Relaxed structures from a DFT study of these cases:
- Al on Ga's site near the interface of amorphous Al2O3 on amorphous InGa3Zn2O8
- Al on Ga's site with added H near the interface of amorphous Al2O3 on amorphous InGa3Zn2O8

They can include metastable forms and reference structures, such as a clean host or a free molecule. Learned potentials proposed many of the starting structures, and made any amorphous part.

A periodic cell (Al53Ga29In10O158Zn20, charge +1, net moment 1 μB), relaxed in r2SCAN:
270
Lattice="11 0 0 0 11 0 0 0 25.3497" pbc="T T T"
Ga 8.371 3.901 0.218
O 7.87 9.379 0.23
O 0.282 9.908 0.289
In 2.498 3.899 0.455
Zn 7.578 0.342 0.75
Zn 3.59 0.675 0.701
O 5.598 7.172 0.736
Ga 5.53 5.219 0.981
Ga 3.423 7.33 1.028
Ga 9.582 9.092 0.951
O 8.951 5.46 1.146
O 5.757 3.186 1.212
O 3.671 5.459 1.179
O 1.506 7.729 1.217
In 10.981 6.187 1.272
O 8.969 2.816 1.6
O 2.969 2.282 1.689
Zn 10.913 2.865 1.703
O 3.288 10.085 1.725
O 0.344 0.986 1.767
Zn 1.433 9.719 1.92
O 8.974 10.556 2.146
O 6.26 0.349 2.19
O 0.788 4.453 2.325
O 9.853 7.793 2.341
Ga 6.016 2.093 2.629
O 6 5.5 2.815
Zn 8.29 6.401 2.764
O 3.92 7.809 2.797
O 7.24 7.998 3.09
Ga 10.276 0.378 3.177
Zn 8.682 3.672 3.272
Ga 5.612 7.278 3.352
Ga 2.807 2.007 3.473
Ga 3.839 9.848 3.454
In 7.271 10.01 3.487
O 0.364 9.831 3.609
O 4.631 2.538 3.877
O 7.269 2.456 3.935
Zn 4.758 4.574 3.919
O 0.932 6.708 3.87
Ga 10.698 8.068 3.975
O 2.846 0.331 4.123
Ga 1.255 4.803 4.088
O 9.998 1.873 4.275
O 8.716 5.24 4.298
Zn 2.776 7.13 4.34
O 5.404 9.761 4.408
O 1.738 2.942 4.594
O 3.092 5.208 4.687
O 8.659 10.691 4.925
O 2.936 8.907 5.048
Zn 1.592 10.344 5.141
Ga 8.298 1.533 5.208
O 5.152 7.218 5.179
Ga 5.47 2.452 5.578
O 5.896 4.259 5.629
O 10.03 8.007 5.654
O 0.512 4.7 5.837
Zn 10.702 2.902 5.87
Ga 4.602 8.85 5.987
O 6.642 1.145 6.109
In 7.809 4.994 6.208
Zn 4.801 5.85 6.423
O 8.746 2.874 6.495
In 2.428 3.866 6.551
Zn 10.742 6.329 6.607
In 9.124 9.59 6.699
O 0.544 10.303 6.701
O 4.033 2.437 6.751
O 4.522 10.45 7.002
O 7.09 9.172 7.218
Ga 6.301 10.815 7.387
O 0.948 2.451 7.45
O 9.178 5.748 7.494
O 1.329 7.062 7.479
O 6.314 6.008 7.661
Zn 1.514 0.585 7.774
O 3.634 5.096 7.76
O 4.211 8.05 7.799
Ga 0.849 8.753 7.78
O 8.857 0.269 8.078
Ga 4.441 1.927 8.464
In 8.033 2.224 8.472
O 10.112 8.882 8.499
O 6.124 1.171 8.702
Zn 2.889 6.717 8.696
Ga 3.856 9.792 8.688
In 6.184 7.826 8.781
O 3.145 0.751 8.919
O 2.02 9.553 8.903
Ga 5.459 4.836 8.96
O 7.13 3.997 9.115
Ga 0.367 2.739 9.222
Zn 8.772 5.137 9.261
O 9.644 3.224 9.522
O 5.486 9.704 9.635
O 0.245 0.88 9.736
O 4.514 3.302 9.676
O 1.63 3.961 9.801
Ga 9.593 10.921 9.78
Ga 9.504 7.907 9.927
O 4.883 6.309 9.979
O 7.782 7.312 9.997
Zn 1.904 0.063 10.383
O 10.083 6.236 10.36
Zn 6.305 0.231 10.565
O 8.208 0.991 10.566
O 2.134 6.957 10.611
Ga 3.091 3.366 10.823
O 9.778 9.47 11.008
In 0.782 5.427 11.141
O 2.996 9.826 11.328
O 2.46 1.785 11.547
In 9.125 2.594 11.639
Zn 7.814 6.33 11.757
Ga 4.446 6.399 11.771
Ga 2.197 8.314 11.895
O 10.992 3.531 11.958
O 3.528 4.704 12.039
O 5.331 1.018 12.06
O 8.231 4.485 12.158
O 6.066 6.977 12.446
Zn 3.676 0.189 12.525
O 10.292 1.119 12.84
Ga 1.075 1.589 12.809
Ga 9.826 9.089 12.85
O 3.477 7.48 12.987
O 8.454 7.852 13.026
O 0.629 8.336 12.991
O 0.642 5.647 13.268
Ga 6.182 1.892 13.39
O 1.961 0.093 13.501
O 8.028 2.139 13.62
Al 6.75 8.209 13.56
O 5.986 3.7 13.667
Al 0.055 4.063 13.662
Al 7.835 4.091 13.835
Zn 4.106 4.162 13.76
O 6.596 9.939 13.788
O 1.286 2.88 14.085
Al 0.735 7.059 14.257
O 9.739 10.034 14.429
Ga 9.461 0.956 14.582
O 9.57 4.047 14.608
O 7.527 5.597 14.807
Al 3.759 7.514 14.819
O 4.235 5.725 15.022
O 5.534 1.355 15.093
O 5.846 7.623 15.067
O 3.395 9.325 15.074
Al 2.023 10.488 15.126
O 2.111 6.797 15.275
O 10.376 7.282 15.324
Al 6.507 10.832 15.268
O 3.32 3.442 15.498
Al 5.907 5.804 15.623
Al 8.819 6.49 15.717
Al 1.477 2.515 15.847
O 8.089 0.382 15.893
O 10.571 1.909 15.908
Al 2.59 5.138 15.886
Al 9.989 9.001 15.913
O 2.328 0.962 16.037
O 0.713 9.662 16.046
Al 4.836 2.703 16.14
O 8.326 8.212 16.101
O 0.892 4.289 16.175
Al 9.889 3.583 16.4
O 5.866 4.132 16.476
O 5.794 9.823 16.512
Al 6.646 8.228 16.725
Al 4.122 9.399 16.704
O 8.174 2.884 16.95
O 9.069 5.204 16.951
O 4.122 7.68 16.971
O 6.744 6.383 17.187
Al 7.388 4.432 17.356
Al 8.062 1.218 17.462
O 4.405 1.95 17.637
O 2.721 5.333 17.632
O 2.97 10.203 17.653
O 1.631 2.519 17.812
Al 1.218 9.631 17.772
Al 2.779 1.034 17.909
Al 2.982 7.012 18.126
O 10.279 9.102 18.127
O 10.392 3.465 18.238
Al 1.262 4.338 18.207
O 1.492 7.957 18.243
O 6.639 0.634 18.339
O 9.453 0.808 18.49
O 6.96 8.554 18.458
O 0.981 0.192 18.615
Al 0.018 1.801 18.561
O 0.217 5.728 18.668
Al 7.344 6.848 18.933
Al 10.832 7.438 18.888
Al 9.548 5.03 18.994
O 7.608 4.783 19.087
O 9.1 6.866 19.149
Al 5.232 1.581 19.187
Al 6.482 10.076 19.367
Al 9.547 10.244 19.356
O 3.497 0.966 19.656
O 4.84 9.358 19.677
O 3.588 6.837 19.751
O 1.967 4.223 20.006
O 6.042 2.922 20.134
O 6.062 6.449 20.095
O 0.538 1.882 20.289
O 8.05 10.086 20.251
Al 1.083 0.142 20.493
Al 6.219 4.71 20.52
O 5.778 0.47 20.62
O 2.247 9.768 20.615
O 9.826 4.638 20.733
Al 3.031 5.476 20.68
O 0.28 7.507 20.696
Al 5.008 7.836 20.661
Al 3.933 10.536 20.677
O 10.56 10.247 20.779
Al 1.427 3.034 21.216
O 4.415 4.614 21.369
Al 6.611 1.814 21.493
Al 0.071 5.713 21.585
Al 1.891 8.259 21.595
O 1.809 6.332 21.715
O 6.341 8.552 21.661
O 3.692 8.156 21.931
Al 7.688 9.556 21.913
O 8.301 2.3 21.978
O 7.235 4.865 22.042
Al 8.852 4.101 22.142
O 2.782 2.431 22.238
O 1.096 0.386 22.291
O 0.617 4.053 22.401
O 4.01 10.923 22.501
Al 10.709 10.181 22.622
Al 4.195 3.416 22.672
O 9.187 9.056 22.733
O 9.89 6.08 22.802
O 7.164 0.079 22.868
O 5.689 2.483 22.851
Al 2.572 0.822 23.058
O 0.916 8.831 23.055
Al 8.492 1.309 23.478
Al 6.648 5.762 23.471
O 5.06 6.341 23.452
Al 4.308 7.878 23.533
Al 9.314 7.486 23.594
Al 5.448 10.782 23.571
O 10.016 0.469 23.878
O 9.329 3.767 23.904
Al 0.094 3.988 24.067
O 7.644 7.11 24.071
O 5.45 9.126 24.19
O 4.077 3.499 24.431
O 2.947 7.984 24.649
O 2.152 0.565 24.712
Al 5.74 2.606 24.78
O 6.697 4.564 24.838
Al 1.127 8.393 24.818
O 5.154 0.876 24.913
O 7.573 1.914 24.871
O 0.967 5.185 25.003
O 10.341 7.719 25.018
O 0.543 2.608 25.078
Al 6.656 8.195 25.115
Al 0.444 0.762 25.249

A periodic cell (Al53Ga29In10O158Zn20, charge +1, net moment 1 μB), relaxed in r2SCAN:
270
Lattice="11 0 0 0 11 0 0 0 25.3497" pbc="T T T"
Ga 8.365 3.899 0.229
O 7.87 9.387 0.219
O 0.286 9.912 0.279
In 2.515 3.905 0.434
Zn 7.57 0.34 0.712
Zn 3.614 0.676 0.678
O 5.61 7.195 0.719
Ga 9.588 9.096 0.921
Ga 5.542 5.236 0.959
Ga 3.438 7.342 1
O 8.95 5.459 1.149
O 5.795 3.193 1.209
O 3.685 5.47 1.161
In 10.98 6.193 1.244
O 1.515 7.729 1.196
O 8.975 2.813 1.615
O 2.995 2.289 1.668
Zn 10.92 2.874 1.689
O 3.293 10.101 1.719
O 0.366 0.994 1.763
Zn 1.442 9.708 1.898
O 8.98 10.557 2.135
O 6.267 0.347 2.17
O 0.787 4.464 2.314
O 9.855 7.796 2.315
Ga 6.024 2.088 2.617
O 6.001 5.504 2.798
Zn 8.293 6.398 2.752
O 3.926 7.817 2.777
Ga 10.286 0.384 3.148
O 7.251 7.992 3.102
Zn 8.675 3.66 3.277
Ga 5.615 7.279 3.33
Ga 2.806 1.998 3.444
Ga 3.843 9.858 3.442
In 7.277 10.008 3.459
O 0.365 9.831 3.59
O 4.63 2.528 3.859
Zn 4.75 4.564 3.879
O 0.926 6.713 3.878
Ga 10.693 8.076 3.948
O 7.256 2.439 3.955
O 2.846 0.334 4.123
Ga 1.254 4.805 4.068
O 9.989 1.85 4.28
O 8.709 5.231 4.293
Zn 2.776 7.133 4.303
O 5.408 9.775 4.395
O 1.741 2.939 4.566
O 3.094 5.208 4.669
O 8.627 10.675 4.938
O 2.937 8.905 5.028
Zn 1.585 10.333 5.118
Ga 8.295 1.515 5.219
O 5.154 7.219 5.159
Ga 5.472 2.441 5.556
O 5.87 4.255 5.607
O 10.017 8.001 5.625
Zn 10.689 2.895 5.848
O 0.507 4.682 5.816
Ga 4.605 8.85 5.96
O 6.645 1.163 6.158
In 7.776 4.985 6.18
Zn 4.763 5.847 6.385
O 8.745 2.863 6.507
In 2.427 3.838 6.509
Zn 10.731 6.32 6.539
O 4.029 2.415 6.73
In 9.088 9.556 6.686
O 0.529 10.279 6.679
O 4.511 10.438 6.992
O 7.051 9.148 7.19
O 0.942 2.428 7.422
O 9.158 5.768 7.444
Ga 6.287 10.8 7.395
O 1.306 7.03 7.458
O 6.283 5.988 7.631
Zn 1.509 0.561 7.72
O 3.618 5.066 7.736
Ga 0.827 8.723 7.748
O 4.176 8.029 7.766
O 8.798 0.223 8.09
Ga 4.409 1.896 8.445
In 7.994 2.186 8.471
O 10.091 8.842 8.473
O 6.086 1.141 8.731
Zn 2.848 6.679 8.684
In 6.136 7.811 8.729
Ga 3.826 9.764 8.663
O 3.105 0.72 8.885
Ga 5.412 4.807 8.907
O 1.997 9.502 8.887
O 7.106 3.983 9.074
Zn 8.825 5.027 9.146
Ga 0.354 2.687 9.185
O 9.637 3.181 9.521
O 5.448 9.679 9.622
O 0.204 0.843 9.714
O 4.473 3.275 9.658
O 1.569 3.92 9.828
Ga 9.55 10.895 9.789
O 4.82 6.28 9.933
Ga 9.465 7.883 9.896
O 7.717 7.384 9.978
Zn 1.855 0.006 10.341
O 9.974 6.184 10.363
Zn 6.277 0.192 10.572
O 8.179 0.972 10.582
O 2.046 6.876 10.599
Ga 3.047 3.319 10.814
O 9.741 9.431 10.996
In 0.678 5.359 11.182
O 2.953 9.787 11.299
Zn 7.819 6.113 11.438
O 2.445 1.712 11.499
In 9.168 2.536 11.669
Ga 4.407 6.266 11.723
Ga 2.173 8.258 11.841
O 10.973 3.515 12.092
O 8.21 4.387 12.122
O 3.515 4.609 12.06
O 5.343 0.891 12.164
O 6.099 6.491 12.42
Zn 3.62 0.154 12.499
O 10.304 1.003 12.8
Ga 1.062 1.542 12.777
Ga 9.795 9.058 12.839
O 3.541 7.468 12.889
O 8.485 7.739 12.979
O 0.612 8.332 12.963
O 0.647 5.654 13.28
O 1.958 0.053 13.506
Ga 6.301 1.712 13.507
O 8.13 2.137 13.693
O 6.05 3.569 13.714
Al 6.966 7.275 13.692
Zn 4.203 4.095 13.761
Al 7.837 4.065 13.812
O 6.825 10.647 13.801
Al 0.15 4.077 13.863
O 1.373 2.791 14.034
Al 0.725 7.081 14.244
O 9.656 9.996 14.425
Ga 9.481 0.934 14.577
O 9.513 4.146 14.63
O 7.475 5.758 14.718
Al 3.771 7.52 14.707
O 4.232 5.721 14.98
O 5.819 7.634 15.018
O 3.417 9.302 15.065
Al 2.057 10.496 15.142
O 2.138 6.845 15.213
O 5.53 1.437 15.266
O 10.403 7.299 15.355
Al 6.522 0.009 15.549
O 3.319 3.472 15.516
Al 8.879 6.478 15.747
Al 1.524 2.534 15.808
O 0.844 4.327 15.839
Al 2.545 5.167 15.822
Al 5.807 5.837 15.771
O 10.569 1.944 15.852
O 8.175 0.358 16.026
O 2.354 0.98 16.046
Al 9.991 9.019 15.953
O 0.708 9.702 16.025
O 8.322 8.187 16.076
Al 4.796 2.764 16.23
Al 9.856 3.581 16.39
O 5.86 4.181 16.531
O 5.78 9.775 16.482
Al 4.112 9.331 16.717
Al 6.677 8.242 16.753
O 9.014 5.189 16.943
O 8.153 2.884 16.981
O 4.164 7.622 17.011
O 6.736 6.42 17.209
Al 7.382 4.418 17.427
Al 8.09 1.245 17.562
O 2.663 5.328 17.574
O 2.976 10.205 17.616
O 4.372 2.017 17.722
O 1.635 2.605 17.76
Al 1.218 9.65 17.761
Al 2.773 1.042 17.922
Al 2.964 6.989 18.144
O 10.29 9.149 18.1
O 10.411 3.497 18.195
O 1.505 7.978 18.206
O 6.61 0.625 18.305
Al 1.305 4.369 18.345
O 9.489 0.863 18.543
O 6.977 8.585 18.472
O 1.018 0.247 18.572
Al 0.044 1.844 18.556
O 0.219 5.755 18.561
Al 9.575 5.085 18.978
Al 7.359 6.88 18.966
Al 10.867 7.459 18.953
O 7.621 4.809 19.121
O 9.106 6.894 19.085
Al 5.218 1.578 19.242
Al 6.479 10.081 19.427
Al 9.575 10.27 19.361
O 4.817 9.368 19.634
O 3.483 0.932 19.684
O 3.56 6.813 19.774
O 6.073 2.929 20.136
O 1.987 4.278 20.069
O 6.061 6.466 20.1
O 8.08 10.133 20.236
O 0.598 1.926 20.257
Al 1.111 0.174 20.48
Al 6.239 4.721 20.549
O 5.824 0.482 20.622
Al 5.006 7.854 20.637
O 2.199 9.743 20.579
O 9.904 4.719 20.687
O 0.302 7.502 20.671
Al 3.872 10.464 20.686
Al 3.046 5.519 20.833
O 10.568 10.338 20.776
Al 1.421 3.06 21.258
O 4.472 4.617 21.389
Al 6.68 1.831 21.497
Al 1.829 8.168 21.541
Al 0.156 5.843 21.561
O 6.366 8.639 21.563
O 1.914 6.274 21.947
O 3.7 8.231 21.883
Al 7.726 9.608 21.9
O 8.358 2.369 21.97
O 7.287 4.902 22.04
Al 8.97 4.233 22.152
O 1.128 0.421 22.273
O 2.795 2.469 22.257
O 0.529 4.01 22.408
O 4.021 10.945 22.482
Al 10.74 10.2 22.598
Al 4.231 3.418 22.676
O 9.207 9.077 22.722
O 7.208 0.134 22.849
O 5.723 2.483 22.849
O 9.874 6.049 22.776
O 0.921 8.845 23.04
Al 2.594 0.844 23.053
O 5.09 6.405 23.409
Al 8.556 1.398 23.47
Al 6.664 5.782 23.456
Al 4.295 7.922 23.49
Al 5.479 10.819 23.528
Al 9.332 7.492 23.554
O 10.052 0.501 23.875
O 9.335 3.766 23.942
O 7.662 7.132 24.044
Al 0.1 3.985 24.081
O 5.475 9.153 24.134
O 4.114 3.508 24.435
O 2.966 8.026 24.641
O 2.169 0.568 24.703
Al 5.768 2.613 24.773
O 6.699 4.591 24.831
Al 1.138 8.401 24.787
O 5.184 0.881 24.9
O 7.596 1.937 24.871
O 0.978 5.188 25.002
O 10.35 7.717 24.991
O 0.573 2.613 25.092
Al 6.658 8.21 25.075
Al 0.462 0.767 25.238

A periodic cell (Al53Ga29In10O158Zn20, charge +2), relaxed in r2SCAN:
270
Lattice="11 0 0 0 11 0 0 0 25.3497" pbc="T T T"
Ga 8.375 3.879 0.222
O 7.885 9.388 0.225
O 0.294 9.91 0.287
In 2.52 3.9 0.431
Zn 7.59 0.343 0.723
Zn 3.615 0.671 0.689
O 5.606 7.167 0.684
Ga 9.599 9.094 0.932
Ga 5.544 5.215 0.974
Ga 3.426 7.325 1.023
O 8.948 5.45 1.14
O 5.798 3.194 1.218
O 3.685 5.457 1.183
In 10.983 6.188 1.241
O 1.517 7.727 1.213
O 9.005 2.811 1.608
O 2.994 2.287 1.671
Zn 10.95 2.872 1.696
O 3.3 10.096 1.734
O 0.376 0.989 1.776
Zn 1.445 9.718 1.912
O 8.995 10.558 2.139
O 6.277 0.345 2.171
O 0.786 4.476 2.329
O 9.86 7.785 2.321
Ga 6.032 2.082 2.625
O 6 5.507 2.809
Zn 8.296 6.383 2.752
O 3.939 7.805 2.79
O 7.248 7.988 3.05
Ga 10.292 0.385 3.169
Zn 8.707 3.629 3.285
Ga 2.807 2.001 3.448
Ga 5.624 7.279 3.357
Ga 3.852 9.863 3.458
In 7.292 10.002 3.452
O 0.373 9.827 3.604
O 4.633 2.519 3.861
Zn 4.749 4.547 3.878
O 0.936 6.718 3.902
O 7.269 2.437 3.95
Ga 10.693 8.076 3.953
O 2.848 0.34 4.134
Ga 1.258 4.819 4.084
O 9.986 1.859 4.293
O 8.71 5.218 4.285
Zn 2.772 7.154 4.317
O 5.427 9.755 4.386
O 1.76 2.972 4.564
O 3.123 5.238 4.723
O 8.642 10.669 4.93
O 2.974 8.914 5.043
Zn 1.601 10.327 5.138
Ga 8.276 1.501 5.231
O 5.211 7.228 5.193
Ga 5.447 2.415 5.573
O 5.847 4.236 5.612
O 9.992 7.983 5.619
O 0.49 4.684 5.827
Zn 10.663 2.897 5.872
Ga 4.655 8.873 5.985
O 6.627 1.135 6.147
In 7.754 4.947 6.155
Zn 4.714 5.847 6.356
O 8.723 2.857 6.516
In 2.403 3.834 6.538
Zn 10.709 6.321 6.546
O 3.998 2.42 6.732
In 9.05 9.529 6.681
O 0.514 10.276 6.673
O 4.523 10.458 7.001
O 7.004 9.12 7.152
O 0.919 2.442 7.43
O 9.119 5.762 7.422
O 1.295 7.034 7.434
Ga 6.306 10.8 7.46
O 6.235 5.986 7.6
Zn 1.454 0.564 7.743
O 3.61 5.094 7.734
Ga 0.81 8.728 7.747
O 4.169 8.039 7.776
O 8.703 0.189 8.09
Ga 4.38 1.895 8.445
In 7.979 2.204 8.496
O 10.07 8.828 8.454
O 6.071 1.195 8.726
Zn 2.831 6.715 8.699
In 6.118 7.819 8.745
Ga 3.812 9.788 8.664
O 3.078 0.716 8.877
Ga 5.365 4.815 8.912
O 1.983 9.488 8.892
O 7.089 4.039 9.031
Ga 0.338 2.698 9.206
Zn 8.825 5.056 9.162
O 9.619 3.203 9.518
O 4.433 3.293 9.635
O 5.478 9.733 9.572
O 0.172 0.829 9.657
O 1.561 3.929 9.83
Ga 9.506 10.902 9.787
O 4.815 6.296 9.936
O 7.723 7.335 9.934
Ga 9.46 7.89 9.9
Zn 1.827 0.008 10.347
O 9.997 6.196 10.341
Zn 6.221 0.264 10.598
O 8.159 1.012 10.562
O 2.053 6.89 10.588
Ga 3.036 3.308 10.831
O 9.707 9.437 10.986
In 0.688 5.37 11.189
O 2.975 9.802 11.275
O 2.357 1.714 11.459
Zn 7.814 6.132 11.459
In 9.151 2.533 11.695
Ga 4.4 6.262 11.735
Ga 2.187 8.277 11.83
O 5.22 1.142 12.007
O 10.931 3.545 12.102
O 8.186 4.397 12.118
O 3.513 4.604 12.062
O 6.093 6.515 12.414
Zn 3.641 0.196 12.466
O 10.293 0.977 12.779
Ga 1.043 1.522 12.794
Ga 9.786 9.06 12.834
O 3.532 7.47 12.887
O 0.617 8.333 12.935
O 8.492 7.715 12.965
O 0.697 5.65 13.28
O 1.98 0.051 13.488
Ga 6.293 1.621 13.468
O 8.156 2.171 13.695
O 6.051 3.523 13.708
Al 6.963 7.286 13.696
O 6.764 10.755 13.715
Al 7.809 4.048 13.814
Zn 4.225 4.064 13.756
Al 0.145 4.092 13.869
O 1.359 2.794 14.026
Al 0.762 7.091 14.224
O 9.697 9.979 14.425
Ga 9.44 0.913 14.568
O 9.508 4.239 14.649
O 7.448 5.748 14.713
Al 3.783 7.522 14.707
O 4.238 5.715 14.97
O 5.817 7.637 15.019
O 3.425 9.307 15.052
Al 2.059 10.486 15.123
O 2.154 6.852 15.222
O 5.544 1.438 15.295
O 10.434 7.277 15.33
Al 6.551 10.978 15.428
O 3.318 3.461 15.515
Al 8.925 6.408 15.673
O 10.555 1.959 15.829
Al 1.523 2.53 15.8
Al 2.561 5.163 15.813
Al 5.806 5.835 15.774
O 0.853 4.326 15.855
Al 10.005 8.986 15.931
O 8.186 0.338 16.023
O 2.338 0.963 16.046
O 8.347 8.129 16.047
O 0.729 9.674 16.026
Al 4.809 2.752 16.222
Al 9.849 3.579 16.393
O 5.857 4.182 16.537
O 5.821 9.786 16.459
Al 6.705 8.242 16.725
Al 4.146 9.355 16.683
O 8.157 2.889 16.983
O 9.016 5.199 16.966
O 4.169 7.645 17.003
O 6.714 6.422 17.226
Al 7.378 4.422 17.425
Al 8.088 1.237 17.535
O 2.666 5.334 17.571
O 3.015 10.203 17.63
O 4.362 2.034 17.731
O 1.631 2.591 17.759
Al 1.243 9.644 17.753
Al 2.78 1.044 17.915
Al 2.979 6.996 18.127
O 10.295 9.132 18.109
O 10.416 3.497 18.199
O 1.515 7.978 18.231
O 6.618 0.648 18.331
Al 1.306 4.359 18.318
O 9.482 0.851 18.545
O 7 8.602 18.452
O 1.028 0.231 18.576
Al 0.042 1.833 18.555
O 0.227 5.753 18.596
Al 7.361 6.889 18.945
Al 10.864 7.466 18.941
Al 9.568 5.077 18.977
O 7.617 4.804 19.126
O 9.109 6.891 19.113
Al 5.217 1.597 19.238
Al 6.498 10.111 19.377
Al 9.571 10.257 19.36
O 3.485 0.941 19.69
O 4.867 9.361 19.692
O 3.585 6.812 19.762
O 1.999 4.261 20.052
O 6.087 6.482 20.116
O 6.061 2.941 20.151
O 0.596 1.912 20.26
O 8.068 10.1 20.253
Al 1.123 0.161 20.475
Al 6.259 4.729 20.542
O 5.814 0.487 20.632
O 2.237 9.741 20.602
O 9.892 4.704 20.694
O 0.296 7.499 20.679
Al 5.002 7.83 20.654
Al 3.908 10.499 20.695
Al 3.054 5.506 20.795
O 10.576 10.314 20.774
Al 1.434 3.047 21.247
O 4.476 4.638 21.407
Al 6.671 1.837 21.497
Al 0.143 5.813 21.561
Al 1.842 8.181 21.552
O 6.356 8.602 21.655
O 1.904 6.28 21.891
O 3.704 8.181 21.91
Al 7.727 9.604 21.923
O 8.353 2.357 21.971
O 7.29 4.896 22.047
Al 8.958 4.201 22.148
O 1.132 0.41 22.273
O 2.805 2.459 22.258
O 0.557 4.016 22.4
O 4.029 10.93 22.503
Al 10.746 10.198 22.602
Al 4.234 3.416 22.678
O 9.214 9.073 22.73
O 9.886 6.046 22.785
O 7.212 0.123 22.867
O 5.723 2.478 22.858
O 0.928 8.837 23.047
Al 2.596 0.835 23.058
O 5.109 6.412 23.43
Al 8.558 1.389 23.474
Al 6.689 5.774 23.469
Al 4.305 7.934 23.523
Al 5.486 10.827 23.549
Al 9.348 7.489 23.561
O 10.057 0.497 23.879
O 9.347 3.754 23.932
Al 0.111 3.98 24.073
O 7.677 7.128 24.055
O 5.487 9.157 24.157
O 4.121 3.521 24.436
O 2.174 0.561 24.71
O 2.97 8.017 24.66
Al 5.77 2.618 24.78
O 6.705 4.58 24.834
Al 1.143 8.402 24.8
O 5.185 0.888 24.916
O 7.603 1.94 24.877
O 0.986 5.185 24.999
O 10.36 7.713 25.001
O 0.583 2.611 25.092
Al 6.679 8.209 25.087
Al 0.467 0.764 25.245
